Relaxed crystal structures

KAu2Sb2 (P4/nmm), relaxed in r2SCAN+rVV10:
{"group": "P4/nmm", "origin": 2, "cell": {"a": 4.788, "c": 11.181}, "sites": [["K", "2c", 0.25, 0.25, 0.2427], ["Au", "2a", 0.75, 0.25, 0], ["Au", "2c", 0.25, 0.25, 0.6315], ["Sb", "2b", 0.75, 0.25, 0.5], ["Sb", "2c", 0.25, 0.25, 0.8709]]}

KTi3Sb5 (P6/mmm), relaxed in r2SCAN+rVV10:
{"group": "P6/mmm", "cell": {"a": 5.628, "c": 8.981}, "sites": [["K", "1a", 0, 0, 0], ["Ti", "3g", 0.5, 0, 0.5], ["Sb", "1b", 0, 0, 0.5], ["Sb", "4h", "1/3", "2/3", 0.2377]]}

KIr2Sb2 (I4/mmm), relaxed in r2SCAN+rVV10:
{"group": "I4/mmm", "cell": {"a": 4.161, "c": 14.275}, "sites": [["K", "2a", 0, 0, 0], ["Ir", "4d", 0, 0.5, 0.25], ["Sb", "4e", 0, 0, 0.3583]]}

KIr2Sb2 (P4/nmm), relaxed in r2SCAN+rVV10:
{"group": "P4/nmm", "origin": 2, "cell": {"a": 4.503, "c": 10.795}, "sites": [["K", "2c", 0.25, 0.25, 0.2492], ["Ir", "2a", 0.75, 0.25, 0], ["Ir", "2c", 0.25, 0.25, 0.623], ["Sb", "2b", 0.75, 0.25, 0.5], ["Sb", "2c", 0.25, 0.25, 0.8688]]}

KRh2Sb2 (I4/mmm), relaxed in r2SCAN+rVV10:
{"group": "I4/mmm", "cell": {"a": 4.161, "c": 14.186}, "sites": [["K", "2a", 0, 0, 0], ["Rh", "4d", 0, 0.5, 0.25], ["Sb", "4e", 0, 0, 0.357]]}

KCo2Sb2 (I4/mmm), relaxed in r2SCAN+rVV10:
{"group": "I4/mmm", "cell": {"a": 4.159, "c": 13.545}, "sites": [["K", "2a", 0, 0, 0], ["Co", "4d", 0, 0.5, 0.25], ["Sb", "4e", 0, 0, 0.3545]]}

KRu2Sb2 (I4/mmm), relaxed in r2SCAN+rVV10:
{"group": "I4/mmm", "cell": {"a": 4.381, "c": 12.163}, "sites": [["K", "2a", 0, 0, 0], ["Ru", "4d", 0, 0.5, 0.25], ["Sb", "4e", 0, 0, 0.36]]}

KIrSb (P4/nmm), relaxed in r2SCAN+rVV10:
{"group": "P4/nmm", "origin": 2, "cell": {"a": 4.257, "c": 8.826}, "sites": [["K", "2c", 0.25, 0.25, 0.6605], ["Ir", "2a", 0.75, 0.25, 0], ["Sb", "2c", 0.25, 0.25, 0.1724]]}

KRh2Sb2 (P4/nmm), relaxed in r2SCAN+rVV10:
{"group": "P4/nmm", "origin": 2, "cell": {"a": 4.551, "c": 10.645}, "sites": [["K", "2c", 0.25, 0.25, 0.2482], ["Rh", "2a", 0.75, 0.25, 0], ["Rh", "2c", 0.25, 0.25, 0.6233], ["Sb", "2b", 0.75, 0.25, 0.5], ["Sb", "2c", 0.25, 0.25, 0.8752]]}

KRh2Sb2 (Pnma), relaxed in r2SCAN+rVV10:
{"group": "Pnma", "cell": {"a": 10.265, "b": 4.139, "c": 11.044}, "sites": [["K", "4c", 0.2496, 0.25, 0.3427], ["Rh", "4c", 0.019, 0.25, 0.6], ["Rh", "4c", 0.0871, 0.25, 0.0424], ["Sb", "4c", 0.4681, 0.25, 0.6698], ["Sb", "4c", 0.339, 0.25, 0.0658]]}
